Relaxed structures: P42/mnm IrO2(100) on R-3m KPrS2(10-14)

8 cells of IrO2(100) on 3 of KPrS2(10-14), with [010] along [20-2-1]; the film is strained by −0.1% and −1.9% in the plane and +1.6% along its normal. The learned potential PET-MAD placed the film on the substrate, for up to three pairs of terminations. DFT then relaxed up to 6 Å on each side of the interface, with the rest of the substrate held and the rest of the film rigid, and the same atoms of each slab alone.

The interface (48 Ir, 18 K, 96 O, 18 Pr and 36 S atoms), relaxed in r2SCAN+rVV10:
216
Lattice="0 8.7677 0 -12.6218 0 0 0 0 44.8" pbc="T T F"
S -12.62 1.022 6.965
S -8.413 1.022 6.965
S -4.206 1.022 6.965
K -10.515 7.359 7.032
K -6.308 7.359 7.032
K -2.101 7.359 7.032
Pr -10.518 2.86 7.215
Pr -6.311 2.86 7.215
Pr -2.104 2.86 7.215
S -8.415 4.882 7.26
S -4.208 4.882 7.26
S 0 4.882 7.26
S -10.519 3.033 10.022
S -6.312 3.033 10.022
S -2.105 3.033 10.022
K -8.416 0.628 10.137
K -4.209 0.628 10.137
K -0.002 0.628 10.137
Pr -8.417 5.048 10.124
Pr -4.209 5.048 10.124
Pr -0.002 5.048 10.124
S -10.523 7.008 10.284
S -6.316 7.008 10.284
S -2.109 7.008 10.284
S -8.414 5.134 13.05
S -4.207 5.134 13.05
S 0 5.134 13.05
K -10.518 2.711 13.204
K -6.311 2.711 13.204
K -2.104 2.711 13.204
Pr -10.518 7.095 13.204
Pr -6.311 7.095 13.204
Pr -2.104 7.095 13.204
S -8.414 0.288 13.358
S -4.207 0.288 13.358
S 0 0.288 13.358
S -10.518 7.153 16.083
S -6.311 7.153 16.083
S -2.104 7.153 16.083
Pr -8.414 0.346 16.237
Pr -4.207 0.346 16.237
Pr 0 0.346 16.237
K -8.414 4.73 16.237
K -4.207 4.73 16.237
K 0 4.73 16.237
S -10.518 2.307 16.391
S -6.311 2.307 16.391
S -2.104 2.307 16.391
S -8.414 0.38 19.118
S -4.203 0.389 19.052
S -0.004 0.389 19.052
Pr -2.104 2.318 19.234
Pr -10.501 2.359 19.304
Pr -6.328 2.36 19.303
K -10.528 6.713 19.33
K -6.301 6.713 19.331
K -2.104 6.712 19.287
S -4.156 4.293 19.352
S -0.051 4.293 19.352
S -8.414 4.328 19.601
K -4.194 8.621 21.988
K -0.013 8.62 21.988
S -10.625 2.315 22.164
S -6.205 2.315 22.164
Pr -12.608 4.306 22.25
Pr -4.222 4.307 22.25
K -8.415 8.515 22.251
S -2.104 2.299 22.511
Pr -8.415 4.222 22.603
S -10.772 6.398 22.749
S -6.056 6.399 22.748
S -2.105 6.366 22.659
O -9.939 0.369 24.245
O -6.89 0.37 24.245
O -3.708 0.341 24.25
O -0.5 0.342 24.25
O -3.704 4.524 24.397
O -0.504 4.527 24.396
O -9.899 4.469 24.471
O -6.931 4.471 24.471
Ir -2.104 1.286 24.871
Ir -2.105 5.601 24.934
Ir -11.545 1.222 24.998
Ir -5.284 1.222 24.998
Ir -11.499 5.582 24.953
Ir -5.329 5.582 24.953
Ir -8.415 1.177 25.123
Ir -8.416 5.605 25.153
O -3.707 6.588 25.653
O -0.501 6.582 25.657
O -3.683 2.168 25.751
O -0.524 2.168 25.751
O -9.987 6.592 25.781
O -6.843 6.589 25.782
O -9.993 2.114 25.869
O -6.837 2.114 25.869
O -2.104 0.012 26.436
O -11.579 0.02 26.517
O -5.251 0.02 26.517
O -11.587 4.363 26.533
O -5.242 4.363 26.533
O -2.105 4.366 26.505
O -8.415 0.012 26.628
O -8.415 4.332 26.592
Ir -0.535 3.412 27.25
Ir -3.668 7.806 27.195
Ir -0.541 7.806 27.195
Ir -10.011 3.41 27.299
Ir -6.819 3.41 27.299
Ir -3.673 3.412 27.25
Ir -10.011 7.812 27.287
Ir -6.819 7.812 27.287
O -2.104 6.894 28.034
O -11.591 2.528 28.109
O -8.415 2.533 28.131
O -5.24 2.528 28.11
O -2.104 2.519 28.084
O -11.597 6.91 28.073
O -8.415 6.905 28.104
O -5.233 6.909 28.073
O -9.999 0.339 28.736
O -6.831 0.34 28.735
O -3.672 0.319 28.694
O -0.536 0.32 28.693
O -9.999 4.735 28.724
O -6.831 4.735 28.724
O -3.675 4.716 28.715
O -0.533 4.716 28.714
Ir -11.579 1.209 29.545
Ir -5.251 1.208 29.545
Ir -2.104 1.206 29.532
Ir -11.577 5.602 29.541
Ir -5.253 5.602 29.541
Ir -2.104 5.603 29.532
Ir -8.415 1.21 29.556
Ir -8.415 5.598 29.552
O -9.993 2.07 30.399
O -6.837 2.07 30.399
O -3.682 2.07 30.399
O -0.526 2.07 30.399
O -9.993 6.454 30.399
O -6.837 6.454 30.399
O -3.682 6.454 30.399
O -0.526 6.454 30.399
O -11.57 4.262 30.957
O -8.415 4.262 30.957
O -5.259 4.262 30.957
O -2.104 4.262 30.957
O -11.57 8.646 30.957
O -8.415 8.646 30.957
O -5.259 8.646 30.957
O -2.104 8.646 30.957
Ir -9.992 3.411 31.814
Ir -6.837 3.411 31.814
Ir -3.681 3.411 31.814
Ir -0.526 3.411 31.814
Ir -9.992 7.795 31.814
Ir -6.837 7.795 31.814
Ir -3.681 7.795 31.814
Ir -0.526 7.795 31.814
O -11.571 2.55 32.671
O -8.415 2.55 32.671
O -5.26 2.55 32.671
O -2.105 2.55 32.671
O -11.571 6.934 32.671
O -8.415 6.934 32.671
O -5.26 6.934 32.671
O -2.105 6.934 32.671
O -9.993 0.356 33.246
O -6.837 0.356 33.246
O -3.682 0.356 33.246
O -0.526 0.356 33.246
O -9.993 4.739 33.246
O -6.837 4.739 33.246
O -3.682 4.739 33.246
O -0.526 4.739 33.246
Ir -11.57 1.23 34.104
Ir -8.415 1.23 34.104
Ir -5.259 1.23 34.104
Ir -2.104 1.23 34.104
Ir -11.57 5.614 34.104
Ir -8.415 5.614 34.104
Ir -5.259 5.614 34.104
Ir -2.104 5.614 34.104
O -9.993 2.14 34.918
O -6.838 2.14 34.918
O -3.682 2.14 34.918
O -0.527 2.14 34.918
O -9.993 6.524 34.918
O -6.838 6.524 34.918
O -3.682 6.524 34.918
O -0.527 6.524 34.918
O -11.574 4.306 35.541
O -8.418 4.306 35.541
O -5.263 4.306 35.541
O -2.108 4.306 35.541
O -11.574 8.69 35.541
O -8.418 8.69 35.541
O -5.263 8.69 35.541
O -2.108 8.69 35.541
Ir -9.996 3.374 36.386
Ir -6.841 3.374 36.386
Ir -3.686 3.374 36.386
Ir -0.53 3.374 36.386
Ir -9.996 7.757 36.386
Ir -6.841 7.757 36.386
Ir -3.686 7.757 36.386
Ir -0.53 7.757 36.386
O -11.572 2.823 37.38
O -8.417 2.823 37.38
O -5.262 2.823 37.38
O -2.106 2.823 37.38
O -11.572 7.207 37.38
O -8.417 7.207 37.38
O -5.262 7.207 37.38
O -2.106 7.207 37.38

The strained slab of P42/mnm IrO2(100) alone (48 Ir and 96 O atoms), relaxed in r2SCAN+rVV10:
144
Lattice="0 8.7677 0 -12.6218 0 0 0 0 26.88" pbc="T T F"
O -10.021 0.316 6.843
O -6.866 0.316 6.843
O -3.71 0.316 6.843
O -0.555 0.315 6.843
O -10.021 4.699 6.843
O -6.866 4.7 6.843
O -3.71 4.699 6.843
O -0.555 4.699 6.843
Ir -11.599 1.019 7.746
Ir -8.444 1.019 7.746
Ir -5.288 1.019 7.746
Ir -2.132 1.019 7.746
Ir -11.599 5.403 7.746
Ir -8.444 5.403 7.746
Ir -5.288 5.403 7.746
Ir -2.132 5.402 7.746
O -10.021 1.964 8.553
O -6.866 1.964 8.553
O -3.71 1.964 8.553
O -0.555 1.964 8.553
O -10.021 6.348 8.553
O -6.866 6.348 8.553
O -3.71 6.348 8.553
O -0.555 6.348 8.553
O -11.599 4.184 9.246
O -8.444 4.184 9.246
O -5.288 4.184 9.246
O -2.133 4.184 9.246
O -11.599 8.568 9.246
O -8.444 8.568 9.246
O -5.288 8.568 9.246
O -2.133 8.567 9.246
Ir -10.021 3.239 10.016
Ir -6.866 3.239 10.016
Ir -3.71 3.239 10.016
Ir -0.555 3.239 10.016
Ir -10.021 7.623 10.016
Ir -6.866 7.623 10.016
Ir -3.71 7.623 10.016
Ir -0.555 7.623 10.016
O -11.599 2.361 10.863
O -8.444 2.361 10.863
O -5.288 2.361 10.863
O -2.133 2.361 10.863
O -11.599 6.745 10.863
O -8.444 6.745 10.863
O -5.288 6.745 10.863
O -2.133 6.745 10.863
O -10.021 0.179 11.466
O -6.866 0.179 11.466
O -3.71 0.179 11.466
O -0.555 0.179 11.466
O -10.021 4.563 11.466
O -6.866 4.563 11.466
O -3.71 4.563 11.466
O -0.555 4.563 11.466
Ir -11.599 1.045 12.307
Ir -8.444 1.045 12.307
Ir -5.288 1.045 12.307
Ir -2.133 1.045 12.307
Ir -11.599 5.429 12.307
Ir -8.444 5.429 12.307
Ir -5.288 5.429 12.307
Ir -2.133 5.429 12.307
O -10.021 1.901 13.163
O -6.866 1.901 13.163
O -3.71 1.901 13.163
O -0.555 1.901 13.163
O -10.021 6.285 13.163
O -6.866 6.285 13.163
O -3.71 6.285 13.163
O -0.555 6.285 13.163
O -11.599 4.093 13.72
O -8.443 4.093 13.72
O -5.288 4.093 13.72
O -2.132 4.093 13.72
O -11.599 8.476 13.72
O -8.443 8.476 13.72
O -5.288 8.476 13.72
O -2.132 8.476 13.72
Ir -10.021 3.242 14.577
Ir -6.865 3.242 14.577
Ir -3.71 3.242 14.577
Ir -0.554 3.242 14.577
Ir -10.021 7.626 14.577
Ir -6.865 7.626 14.577
Ir -3.71 7.626 14.577
Ir -0.554 7.626 14.577
O -11.599 2.381 15.434
O -8.444 2.381 15.434
O -5.288 2.381 15.434
O -2.133 2.381 15.434
O -11.599 6.764 15.434
O -8.444 6.764 15.434
O -5.288 6.764 15.434
O -2.133 6.764 15.434
O -10.021 0.186 16.01
O -6.866 0.186 16.01
O -3.71 0.186 16.01
O -0.555 0.186 16.01
O -10.021 4.57 16.01
O -6.866 4.57 16.01
O -3.71 4.57 16.01
O -0.555 4.57 16.01
Ir -11.598 1.061 16.868
Ir -8.443 1.061 16.868
Ir -5.288 1.061 16.868
Ir -2.132 1.061 16.868
Ir -11.598 5.445 16.868
Ir -8.443 5.445 16.868
Ir -5.288 5.445 16.868
Ir -2.132 5.445 16.868
O -10.021 1.971 17.682
O -6.866 1.971 17.682
O -3.71 1.971 17.682
O -0.555 1.971 17.682
O -10.021 6.354 17.682
O -6.866 6.354 17.682
O -3.71 6.354 17.682
O -0.555 6.354 17.682
O -11.602 4.136 18.305
O -8.447 4.136 18.305
O -5.292 4.136 18.305
O -2.136 4.136 18.305
O -11.602 8.52 18.305
O -8.447 8.52 18.305
O -5.292 8.52 18.305
O -2.136 8.52 18.305
Ir -10.025 3.204 19.149
Ir -6.87 3.204 19.149
Ir -3.714 3.204 19.149
Ir -0.559 3.204 19.149
Ir -10.025 7.588 19.149
Ir -6.87 7.588 19.149
Ir -3.714 7.588 19.149
Ir -0.559 7.588 19.149
O -11.601 2.653 20.143
O -8.445 2.653 20.143
O -5.29 2.653 20.143
O -2.135 2.653 20.143
O -11.601 7.037 20.143
O -8.445 7.037 20.143
O -5.29 7.037 20.143
O -2.135 7.037 20.143
